Relaxed structures: amorphous Ge22In6Se72

A learned potential made each cell by melting and quenching, and DFT then relaxed it at 0 K.

A cell of the glass, with its volume free (Ge22In6Se72), relaxed in r2SCAN+rVV10:
100
Lattice="14.4682 0 0 0 14.4682 0 0 0 14.4682" pbc="T T T"
Ge 4.657 4.918 0.009
Se 7.002 10.365 0.048
Se 11.815 9.774 0.139
Se 6.562 6.36 0.406
Ge 1.846 9.824 0.359
Ge 4.704 10.882 0.356
Se 11.412 3.3 0.513
In 13.241 7.476 0.575
Se 10.107 12.177 0.667
In 13.992 3.157 0.901
Se 0.376 11.626 1.044
Se 4.445 13.049 1.299
Se 2.897 5.194 1.634
Se 10.217 14.25 1.714
Se 9.761 5.82 1.873
Se 3.639 9.362 1.866
Se 2.561 1.359 2.159
Se 13.655 5.524 2.33
Se 6.19 7.264 2.522
Se 0.34 1.647 2.848
Ge 3.446 3.368 3.132
Se 5.847 3.238 3.277
Ge 11.477 5.06 3.335
Se 13.084 8.991 3.323
Ge 14.204 11.125 3.255
Ge 8.367 6.947 3.456
Ge 5.305 12.68 3.474
Se 9.075 9.186 3.637
Se 11.433 2.695 3.654
Se 7.628 13.101 3.658
Se 12.774 12.839 4.042
Se 4.913 10.507 4.505
Se 1.389 10.709 4.92
Se 4.071 14.109 4.905
Se 7.746 0.568 5.072
Se 2.469 3.747 5.296
Ge 6.263 4.495 5.256
Se 8.339 5.653 5.435
Se 4.564 6.173 5.426
Se 11.652 6.249 5.38
Ge 14.274 9.017 5.386
Se 1.062 1.824 5.741
Se 11.057 2.392 6.021
Se 0.644 6.948 5.989
In 9.975 9.522 6.001
Se 6.552 10.554 6.143
Se 9.866 12.216 6.074
Ge 12.222 12.193 6.296
Ge 5.892 14.388 6.381
Se 7.143 3.043 6.986
Ge 11.637 4.459 6.99
Se 12.607 9.85 6.965
Se 13.378 13.689 7.695
Se 5.356 1.699 7.835
Ge 4.43 6.562 7.788
Se 6.173 12.357 7.808
Se 1.442 1.561 8.02
Se 3.467 8.775 7.973
Se 8.591 8.798 8.042
Se 13.735 4.393 8.159
Ge 1.546 7.396 8.157
Se 2.981 14.195 8.372
Se 10.023 4.953 8.664
Se 2.573 5.344 8.658
In 8.8 12.513 8.709
Se 6.402 6.087 8.827
Se 9.798 0.434 8.919
Se 11.088 6.998 9.106
Se 9.999 10.27 9.329
Ge 11.937 14.158 9.594
Ge 13.154 6.054 9.772
Se 0.046 8.036 9.848
Se 12.865 1.716 10.506
Ge 2.948 0.366 10.694
Se 3.16 2.731 10.769
Se 5.705 9.478 10.789
Se 11.953 12.217 10.936
Se 7.094 2.911 10.978
In 5.96 6.901 11.287
Se 7.677 12.591 11.363
Se 1.112 13.708 11.664
Se 4.899 14.253 11.866
Se 12.974 5.073 11.965
Se 8.427 6.286 11.985
Se 9.575 9.41 11.987
Ge 5.094 2.162 12.051
Ge 7.358 10.372 12.127
Ge 14.215 1.046 12.347
Se 3.916 5.652 12.359
In 10.022 12.95 12.536
Se 9.653 1.032 12.586
Se 8.001 4.121 12.778
Se 11.771 6.835 12.906
Se 3.139 10.775 13.056
Se 0.936 2.906 13.215
Se 1.071 7.83 13.942
Se 13.134 14.35 14.108
Se 9.811 8.637 14.317
Ge 11.105 1.085 14.357
Se 5.17 2.575 14.379

A cell of the glass, with its volume free (Ge22In6Se72), relaxed in r2SCAN+rVV10:
100
Lattice="14.5933 0 0 0 14.5933 0 0 0 14.5933" pbc="T T T"
Se 7.79 3.136 0.041
Se 12.183 2.865 0.178
Se 5.835 7.064 0.268
In 9.863 1.677 0.384
Se 3.587 10.825 0.411
Se 4.247 0.79 0.514
Se 13.7 1.145 0.66
Se 10.352 13.769 0.732
Se 1.541 3.59 0.924
Se 6.897 12.75 1.008
Se 0.826 8.266 1.348
Se 14.48 12.031 1.33
Se 3.193 5.067 1.743
Ge 1.643 10.474 1.782
Ge 5.019 11.766 2.076
Se 10.435 5.927 2.162
In 8.182 4.156 2.323
Ge 8.899 12.867 2.325
Se 10.048 10.764 2.373
Se 13.148 0.307 2.784
Se 13.631 4.094 3.177
Se 3.637 13.294 3.297
Se 9.864 2.321 3.369
Ge 11.309 4.155 3.589
Se 5.333 10.041 3.696
Se 6.43 5.22 3.871
Se 5.303 3.165 4.139
Ge 13.918 1.993 4.231
Se 1.497 10.236 4.158
Ge 10.507 7.077 4.321
Se 12.288 8.629 4.345
Se 8.731 13.947 4.436
Se 8.417 8.104 4.634
Ge 10.865 10.552 4.57
Ge 3.549 11.333 4.603
Se 2.146 4.202 4.901
Se 1.501 1.935 5.206
Se 6.911 12.609 5.208
Se 12.409 12.253 5.353
Se 3.882 7.154 5.515
Se 0.446 5.7 5.602
Se 10.959 5.208 5.702
Se 12.316 1.594 5.967
Se 9.131 9.856 6.049
Ge 5.71 2.813 6.458
Se 8.082 2.799 6.873
Ge 2.023 6.879 6.939
Se 3.782 11.962 6.873
Se 4.425 0.986 7.094
Se 5.251 8.285 7.118
Se 0.671 13.717 7.205
Se 1.346 9.126 7.339
In 6.351 13.876 7.393
Ge 11.776 12.507 7.63
Ge 13.742 0.954 7.754
Se 8.949 0.003 7.869
Se 5.185 4.64 7.899
Ge 3.551 9.806 7.905
Se 9.464 12.179 7.928
Se 8.711 6.29 8.376
Ge 7.421 4.331 8.585
Se 13.09 6.299 8.678
Se 0.239 2.758 8.799
Se 10.851 3.117 8.774
Se 7.465 9.624 8.901
Se 13.085 10.85 8.906
Se 0.479 12.328 9.042
Se 12.106 14.391 9.047
Se 2.263 5.802 9.059
Ge 12.924 4.057 9.477
Se 0.352 6.854 9.993
Ge 7.596 7.559 10.034
Se 6.062 13.49 10.066
Se 3.465 10.316 10.159
In 8.639 13.986 10.55
In 5.962 10.891 10.582
Se 7.483 3.392 10.75
Ge 9.83 3.126 10.945
Se 5.424 7.012 10.85
In 11.855 11.725 11.254
Se 9.368 11.763 11.667
Se 13.031 3.854 11.824
Se 10.109 1.026 12.004
Se 8.727 7.563 12.134
Se 1.693 1.453 12.211
Se 10.924 4.861 12.171
Se 13.432 13.336 12.504
Se 2.428 13.821 12.546
Se 1.269 10.361 12.568
Se 2.267 6.631 12.673
Se 4.422 3.963 12.835
Se 13.216 7.775 12.75
Ge 6.455 8.013 12.774
Se 6.241 10.333 13.082
Se 4.655 14.292 13.059
Se 12.214 9.841 13.37
Ge 0.839 8.264 13.604
Ge 14.106 11.45 13.695
Ge 2.969 2.453 13.984
Ge 3.919 5.82 14.226

A cell of the glass, with its volume free (Ge22In6Se72), relaxed in r2SCAN+rVV10:
100
Lattice="14.5143 0 0 0 14.5143 0 0 0 14.5143" pbc="T T T"
Se 11.448 5.388 0.51
Se 11.828 13.307 0.547
Se 3.8 13.744 0.544
Se 4.063 11.454 0.587
Se 0.882 4.439 0.996
Ge 9.493 13.333 1.103
Ge 2.341 8.606 1.605
Ge 13.15 4.359 1.82
Se 8.988 0.998 1.893
Se 12.734 11.614 1.885
Ge 0.274 1.234 1.97
Se 12.539 2.064 2.08
Se 2.361 10.883 2.163
Se 4.234 7.323 2.276
Se 6.76 0.414 2.355
Se 1.655 3.012 2.707
Se 8.114 7.768 2.676
Se 9.057 11.809 2.891
Se 0.773 7.699 3.11
Se 9.289 5.694 3.215
Se 1.072 14.057 3.395
Se 11.554 8.778 3.604
Ge 13.71 12.668 3.798
Ge 7.25 13.068 3.769
Se 5.165 11.938 3.987
Se 13.133 5.176 4.124
Ge 2.835 7.136 4.217
Ge 11.287 6.626 4.375
Se 6.893 8.458 4.483
Se 0.204 10.939 4.963
Se 12.041 13.856 4.975
Se 3.605 1.597 5.109
Se 5.813 2.281 5.321
Se 2.852 5.072 5.3
Se 9.256 2.819 5.468
Ge 8.775 5.09 5.587
Se 3.657 8.823 5.677
Se 13.602 2.861 5.818
Se 8.56 9.64 5.819
In 12.498 9.821 5.795
Se 6.536 5.738 6.024
Ge 5.292 12.961 6.106
Se 7.581 13.618 6.065
Se 10.588 6.258 6.653
Se 3.447 14.322 6.651
Se 0.214 1.184 7.089
In 11.313 2.932 7.093
Se 10.687 11.292 7.129
Se 6.076 3.733 7.162
Ge 13.034 13.957 7.152
Se 2.276 8.473 7.54
In 2.401 5.83 7.768
Se 12.951 8.536 8.049
In 7.344 10.207 8.037
Se 4.764 11.509 7.953
Se 10.993 0.299 8.063
Se 14.055 12.287 8.46
Se 3.123 3.079 8.575
Se 14.435 5.239 8.705
Ge 12.258 10.669 8.781
Se 5.823 8.316 9.011
Se 5.776 0.803 9.209
Se 8.153 12.34 9.343
Se 7.974 1.565 9.442
In 0.598 2.778 9.468
Se 11.074 3.553 9.636
Se 8.003 5.327 9.614
Ge 5.931 12.939 9.573
Ge 11.695 1.348 10.164
Se 3.474 6.215 10.534
Ge 7.369 7.43 10.519
Se 0.676 9.15 10.543
Se 8.731 9.344 10.748
Se 13.881 0.91 10.772
Ge 3.684 3.889 10.762
In 0.802 6.594 10.812
Se 11.917 10.994 11.098
Se 11.544 6.841 11.349
Se 4.208 10.213 11.346
Se 2.935 0.602 11.569
Se 4.889 12.447 11.722
Ge 8.564 1.358 11.793
Ge 7.359 4.635 11.785
Ge 10.796 9.026 11.833
Se 10.593 0.155 11.899
Se 5.559 3.111 11.997
Se 2.01 2.796 12.1
Ge 2.013 10.059 12.298
Se 14.433 5.116 12.74
Se 6.787 6.725 12.722
Se 9.05 3.436 12.893
Se 0.772 11.999 12.897
Se 6.991 0.171 13.144
Ge 12.737 6.578 13.392
Ge 2.011 13.948 13.477
Se 8.165 12.738 13.666
Se 1.868 8.179 13.826
Se 0.172 0.79 14.151
Se 13.192 8.776 14.218
Se 10.842 9.219 14.212

A cell of the glass, with its volume free (Ge22In6Se72), relaxed in r2SCAN+rVV10:
100
Lattice="14.4853 0 0 0 14.4853 0 0 0 14.4853" pbc="T T T"
Se 9.758 9.184 0.339
Se 11.968 14.003 0.494
Ge 0.722 6.323 0.815
Ge 9.924 12.812 0.82
Ge 4.065 7.818 0.938
Se 1.532 1.686 1.052
Se 6.333 7.137 1.084
Se 0.952 12.338 1.24
Ge 2.587 14.053 1.236
Se 8.054 14.258 1.179
Se 12.735 8.99 1.474
Se 0.527 8.501 1.844
Se 9.424 6.296 1.985
In 7.815 9.185 2.062
Se 6.051 11.298 2.31
Se 4.207 3.81 2.537
Se 0.696 4.747 2.575
Se 2.063 11.091 2.889
Ge 2.783 2.011 3.05
In 11.763 6.934 2.975
Se 9.995 11.823 2.988
Ge 7.809 12.795 3.059
Se 3.435 7.878 3.204
Se 3.688 14.3 3.337
Se 7.891 2.842 3.416
Se 12.968 4.663 3.399
Ge 8.535 5.11 3.862
Se 13.499 13.818 3.919
Ge 5.806 3.616 4.281
In 5.257 9.492 4.258
Se 7.735 8.799 4.614
Se 1.252 2.393 4.822
Se 6.472 5.839 4.785
Se 11.525 8.609 4.943
In 0.918 12.325 4.86
Se 7.098 13.715 5.112
Se 10.649 1.107 5.371
Se 10.338 4.819 5.38
Ge 12.207 13.852 5.862
Se 4.965 2.203 6.033
Se 2.864 5.582 6.187
Se 10.611 12.084 6.298
Ge 9.179 13.983 6.277
Ge 2.806 3.205 6.414
Ge 10.931 6.911 6.407
Se 3.873 10.038 6.375
Se 14 10.708 6.453
Se 2.165 13.342 6.959
Se 7.699 10.433 7.315
Se 12.664 5.979 7.787
Ge 5.559 9.454 7.897
Ge 0.21 12.414 7.899
Se 13.147 14.236 8.029
Se 6.052 7.138 8.054
Se 1.489 2.337 8.209
Ge 3.888 6.225 8.236
Se 9.512 7.611 8.192
Se 8.807 0.428 8.425
Se 5.292 13.327 8.429
Se 9.761 3.744 8.922
Se 5.088 1.068 9.156
Ge 10.778 5.895 9.262
Ge 7.468 13.232 9.411
Se 2.335 7.55 9.508
Se 8.432 11.081 9.454
Se 4.375 4.325 9.574
Se 13.205 9.801 9.558
Se 0.753 5.836 9.824
Ge 2.099 3.845 9.932
Se 7.699 4.201 9.919
Se 4.697 10.239 9.95
Se 0.434 11.361 10.055
Se 13.235 2.874 10.255
Se 11.646 10.198 11.185
Se 8.208 8.416 11.425
Ge 5.355 0.569 11.456
Se 11.1 6.218 11.542
Ge 5.903 8.933 11.529
Se 7.24 13.625 11.742
In 11.286 3.624 11.918
Se 4.96 6.808 11.891
Se 9.666 1.587 12.097
Se 2.123 3.005 12.148
Ge 7.9 3.113 12.073
Ge 14.318 2.375 12.249
Se 3.465 13.792 12.216
Se 0.095 8.283 12.593
Se 12.295 13.846 12.619
Se 0.049 14.46 12.592
Se 5.73 2.451 12.818
In 7.307 6.614 13.092
Se 13.057 9.854 13.214
Se 13.719 6.054 13.456
Se 5.785 10.337 13.472
Se 9.451 11.165 13.591
Se 8.507 4.498 13.874
Se 13.052 3.394 14.017
Se 3.633 9.852 14.217
Se 2.874 6.058 14.322
Se 4.451 13.534 14.329

A cell of the glass, with its volume free (Ge22In6Se72), relaxed in r2SCAN+rVV10:
100
Lattice="14.4427 0 0 0 14.4427 0 0 0 14.4427" pbc="T T T"
Se 9.754 8.905 0.052
Ge 13.563 5.517 0.319
Se 9.383 2.649 0.491
Se 7.001 11.725 0.52
Se 3.423 9.199 0.816
Se 2.378 2.549 1.05
Se 11.228 12.67 0.981
Se 6.374 13.931 1.149
Se 12.926 2.48 1.322
Se 13.174 9.303 1.405
Se 11.487 5.587 1.522
Ge 2.536 0.295 1.734
Se 5.824 2.841 1.667
Ge 11.115 7.911 1.723
Se 0.468 13.608 1.946
Se 0.677 5.543 2.129
Ge 7.978 3.562 2.217
Ge 0.501 3.191 2.363
Se 8.074 5.937 2.442
Se 7.546 10.631 2.532
Se 8.328 0.085 2.669
In 9.642 12.156 2.978
Se 13.316 10.59 3.388
Se 11.647 0.68 3.5
Se 10.238 8.382 3.827
Ge 13.97 0.241 3.866
Se 3.516 0.337 3.905
In 4.657 2.776 3.995
In 6.106 13.898 4.031
Se 3.11 4.781 4.316
Se 8.735 3.125 4.427
Se 5.584 11.409 4.418
Se 9.263 5.508 4.486
Se 0.554 2.287 4.553
Se 3.906 8.183 4.927
In 12.528 8.715 5.126
Se 14.147 6.681 5.459
Se 9.913 12.269 5.546
Ge 11.456 14.007 5.603
Se 6.308 1.64 5.77
Se 13.752 13.262 5.76
Se 3.657 11.891 5.947
Se 7.899 8.91 6.007
Ge 3.965 6.099 6.07
Se 6.2 5.454 6.709
Ge 3.491 9.697 6.709
Se 10.772 1.189 7.239
Se 4.628 0.866 7.384
Ge 0.725 7.431 7.431
Se 11.578 9.511 7.42
Se 1.242 9.752 7.476
Se 13.672 3.75 7.639
Ge 9.63 8.219 7.551
Se 9.812 5.867 7.798
Se 7.011 12.175 7.825
Ge 6.894 9.817 7.937
Se 2.617 6.103 8.03
Se 3.624 2.859 8.052
Se 0.014 1.729 8.523
Ge 5.643 4.093 8.602
Se 4.803 9.009 8.606
Ge 12.338 0.636 8.921
Se 12.382 12.688 8.919
Se 7.341 2.488 9.114
Se 13.802 7.398 9.375
Ge 13.63 5.073 9.648
Se 8.52 9.05 9.574
In 8.702 6.236 10.14
Ge 6.647 12.619 10.119
Se 5.792 5.916 10.276
Se 8.732 13.653 10.518
Se 4.796 14.059 10.555
Ge 6.27 1.388 11.034
Se 1.046 4.282 10.95
Se 11.524 1.21 11.099
Se 11.747 4.768 11.093
Ge 12.97 12.384 11.189
Se 2.443 8.237 11.333
Se 0.546 11.187 11.286
Se 3.884 11.012 11.437
Se 10.864 6.896 11.519
Se 8.575 3.9 11.696
Se 6.233 10.853 11.668
Se 11.387 10.76 12.018
Ge 6.303 4.563 12.218
Ge 1.41 6.275 12.188
Se 13.221 0.062 12.258
Se 4.818 2.753 12.309
Se 8.005 0.442 12.375
Se 6.193 7.912 12.956
Se 13.921 7.261 13.242
Ge 3.759 7.924 13.312
Se 0.44 11.581 13.635
Se 13.602 3.391 13.703
Se 9.764 4.626 13.709
Se 3.11 5.66 13.73
In 3.047 11.366 13.911
Se 6.345 5.913 14.178
Ge 11.406 10.626 14.368
Se 3.786 13.854 14.376

A cell of the glass, with its volume free (Ge22In6Se72), relaxed in r2SCAN+rVV10:
100
Lattice="14.5669 0 0 0 14.5669 0 0 0 14.5669" pbc="T T T"
Se 12.74 0.772 0.149
Se 13.353 11.517 0.161
Se 10.721 2.251 0.285
Se 2.449 4.178 0.654
Se 6.305 4.806 0.686
Se 9.856 12.838 0.676
Se 4.741 1.516 0.788
Se 4.142 7.819 0.875
Se 5.805 12.283 1.017
Ge 0.711 5.625 1.34
Se 10.22 8.613 1.322
Se 1.142 7.938 1.35
Ge 4.213 5.516 1.552
Se 9.144 1.696 1.949
Se 13.424 8.432 1.918
Se 1.464 13.794 1.882
In 12.149 3.829 1.984
Ge 3.383 0.545 2.427
Se 10.931 5.83 3.215
Ge 4.222 8.151 3.267
Se 2.755 10.015 3.499
Se 0.175 5.132 3.595
In 10.75 0.711 3.748
Se 2.774 2.489 3.699
Ge 13.074 6.827 3.679
Se 3.88 5.875 3.876
Se 6.354 8.875 4.008
Se 12.698 2.378 4.082
Se 4.541 13.893 4.108
Se 7.675 5.26 4.221
Se 11.55 12.874 4.171
Se 7.795 11.566 4.824
Ge 3.383 0.966 5.401
In 11.191 4.218 5.475
Ge 7.241 7.217 5.484
Ge 9.612 12.955 5.502
Se 8.851 0.623 5.55
Se 0.028 10.952 5.728
Ge 2.217 9.974 5.81
Se 8.623 3.95 5.911
Se 12.976 7.642 5.878
Se 1.278 0.091 6.008
Se 2.495 7.668 6.276
Se 9.283 8.175 6.265
Se 13.105 5.469 6.761
Ge 8.456 10.349 6.752
Se 4.554 2.179 7.039
Se 3.625 11.415 7.038
Se 5.885 6.403 7.271
Se 10.056 11.901 7.585
Ge 1.973 13.019 7.565
Se 14.494 11.842 7.908
Se 11.395 2.627 8.042
Se 6.787 13.988 8.145
Se 12.639 0.558 8.181
Se 6.677 10.293 8.33
Se 9.286 1.679 8.352
Ge 2.398 7.34 8.638
Ge 4.797 0.579 8.773
Se 2.544 4.979 8.795
Se 0.106 1.228 8.934
Ge 6.138 8.082 8.922
Se 11.983 9.734 8.894
Se 0.36 8.463 9.082
Se 2.9 13.947 9.541
Se 11.367 7.604 9.63
Se 4.011 8.567 9.907
Se 7.462 13.251 10.265
Se 7.588 6.847 10.396
Ge 13.509 7.232 10.551
Se 5.304 1.88 10.682
Se 9.171 2.314 10.713
Se 13.697 4.911 10.822
Ge 1.499 4.789 10.93
Ge 7.402 0.852 11.213
Se 0.565 11.794 11.155
Se 14.372 1.559 11.335
In 12.621 10.786 11.254
Se 1.892 2.521 11.657
Se 11.418 13.125 11.678
Se 9.774 10.081 11.754
Se 4.661 6.2 11.981
Ge 8.735 7.969 12.165
Se 2.316 6.46 12.406
Se 5.811 9.959 12.443
Se 4.279 13.442 12.49
Se 13.595 8.548 12.597
Se 9.973 6.071 12.793
Se 5.449 4.285 13.107
Ge 0.723 12.133 13.442
Se 7.699 0.68 13.538
Ge 4.483 11.46 13.758
Se 7.212 8.833 14.023
Ge 11.798 13.199 13.975
In 11.78 7.38 14.208
Ge 5.662 14.248 14.224
Se 0.985 14.441 14.236
In 9.453 10.48 14.323
Se 2.359 10.579 14.315
Se 13.401 4.994 14.53
